Relaxed point defects in GeZn11S16Cs8 (P1)

Each is one defect in a periodic cell, named by the atoms that it adds and removes. Nearby atoms may have rearranged, and its site needn't be the most stable one. Unless it was free, the lattice is the bulk crystal's, which may come from another functional.

Li in place of one Zn atom (Cs16Ge2LiS32Zn21, charge +1), loosely relaxed in r2SCAN:
72
Lattice="0.0196 11.2844 0.0079 11.8739 0.0201 0.1449 5.7682 0.0148 -14.0227" pbc="T T T"
Zn 14.575 2.602 -13.875
Zn 8.743 8.753 -13.935
Zn 14.606 5.741 -13.8
S 7.273 4.144 -12.827
S 10.386 1.585 -12.677
S 10.06 7.09 -12.668
S 7.111 9.749 -12.686
S 12.992 9.784 -12.666
S 16.365 1.722 -12.616
S 13.343 4.168 -12.603
S 15.979 7.166 -12.604
Cs 7.378 1.348 -10.455
Cs 7.177 7.005 -10.528
Cs 10.148 9.935 -10.483
Cs 16.016 9.971 -10.491
Cs 4.355 4.373 -10.417
Cs 13.272 1.384 -10.317
Cs 10.398 4.312 -10.326
Cs 13.134 7.084 -10.342
S 6.846 9.756 -8.555
S 4.503 1.581 -8.341
S 7.558 4.161 -8.266
S 4.137 7.156 -8.329
S 13.114 9.827 -8.16
S 10.512 1.472 -8.125
S 13.404 4.192 -8.143
S 10.094 7.318 -8.085
Zn 5.783 8.217 -7.082
Zn 5.784 11.281 -7.106
Zn 2.889 2.606 -7.013
Zn 5.866 3.103 -7.032
Zn 8.82 2.547 -6.947
Zn 11.783 3.113 -6.852
Zn 8.8 5.678 -6.932
Zn 14.754 5.687 -6.869
Zn 14.758 8.796 -6.87
Ge 8.765 9.048 -6.887
Zn 11.842 8.272 -6.787
Zn 11.895 11.303 -6.77
S 7.132 1.448 -5.774
S 4.241 4.176 -5.746
S 7.46 7.23 -5.74
S 4.544 9.807 -5.732
S 13.15 1.596 -5.552
S 10.081 4.168 -5.632
S 13.501 7.182 -5.564
S 10.859 9.809 -5.299
Cs 4.37 1.366 -3.57
Cs 7.24 4.289 -3.543
Cs 13.286 4.395 -3.473
Cs 4.506 7.069 -3.522
Cs 10.252 1.362 -3.436
Cs 10.47 7.022 -3.366
Cs 1.655 9.947 -3.371
Cs 7.513 9.923 -3.387
S 1.265 1.71 -1.266
S 4.298 4.152 -1.276
S 1.667 7.15 -1.27
S 7.251 1.563 -1.194
S 7.59 7.085 -1.206
S 4.652 9.773 -1.199
S 10.526 9.753 -1.185
S 10.355 4.156 -1.085
Zn 3.038 5.72 -0.079
Zn 3.061 2.582 -0.008
Ge 11.861 3.045 0.146
Zn 5.934 3.165 0.072
Zn 5.939 8.149 0.073
Zn 11.872 8.31 0.146
Zn 8.906 8.745 0.071
Li 11.878 11.209 0.141
Zn 5.941 11.293 0.078

Li in place of one Zn atom (Cs16Ge2LiS32Zn21, atomic moments summing to 0.6 μB), relaxed in r2SCAN:
72
Lattice="0.0196 11.2844 0.0079 11.8739 0.0201 0.1449 5.7682 0.0148 -14.0227" pbc="T T T"
Zn 8.829 2.606 -13.971
Zn 8.823 5.679 -13.951
Ge 17.635 3.252 -13.872
Zn 8.755 8.729 -13.914
Zn 11.724 11.301 -13.94
S 10.422 1.544 -12.66
S 16.345 1.743 -12.656
S 15.967 7.118 -12.659
S 7.109 9.734 -12.681
S 13.036 9.795 -12.663
S 7.601 4.133 -12.568
S 13.327 4.186 -12.626
S 10.118 7.14 -12.633
Cs 7.36 1.338 -10.498
Cs 4.391 4.362 -10.483
Cs 7.212 7 -10.526
Cs 16.037 9.947 -10.538
Cs 10.172 9.957 -10.473
Cs 13.31 1.395 -10.377
Cs 13.148 7.068 -10.391
Cs 10.408 4.295 -10.346
S 6.854 9.749 -8.538
S 4.511 1.574 -8.34
S 7.563 4.147 -8.252
S 4.141 7.143 -8.338
S 13.424 4.186 -8.155
S 13.129 9.818 -8.163
S 10.532 1.462 -8.124
S 10.084 7.338 -8.067
Zn 5.776 8.202 -7.078
Zn 5.781 11.278 -7.093
Zn 2.902 2.603 -7.012
Zn 5.867 3.099 -7.022
Zn 8.831 2.528 -6.944
Zn 11.8 3.11 -6.862
Zn 8.802 5.668 -6.929
Zn 14.761 5.676 -6.866
Zn 14.762 8.779 -6.868
Ge 8.751 9.044 -6.86
Zn 11.851 8.275 -6.777
Zn 11.924 11.304 -6.762
S 7.132 1.444 -5.766
S 4.242 4.171 -5.734
S 7.445 7.207 -5.733
S 4.542 9.794 -5.725
S 10.094 4.159 -5.645
S 13.504 7.168 -5.558
S 13.166 1.602 -5.546
S 10.892 9.815 -5.287
Cs 4.349 1.379 -3.508
Cs 7.244 4.271 -3.515
Cs 4.51 7.052 -3.469
Cs 10.298 1.352 -3.387
Cs 13.276 4.386 -3.401
Cs 10.46 7.019 -3.36
Cs 7.518 9.947 -3.39
Cs 1.657 9.925 -3.311
S 10.062 4.131 -1.305
S 7.231 1.522 -1.213
S 1.294 1.726 -1.219
S 4.329 4.17 -1.249
S 1.704 7.101 -1.208
S 7.559 7.137 -1.237
S 10.558 9.736 -1.183
S 4.64 9.781 -1.193
Zn 8.816 2.592 0.096
Zn 5.942 3.137 0.072
Zn 8.838 5.674 0.088
Zn 5.955 8.19 0.08
Zn 8.919 8.724 0.054
Li 11.889 11.266 0.146
Zn 11.887 8.277 0.15
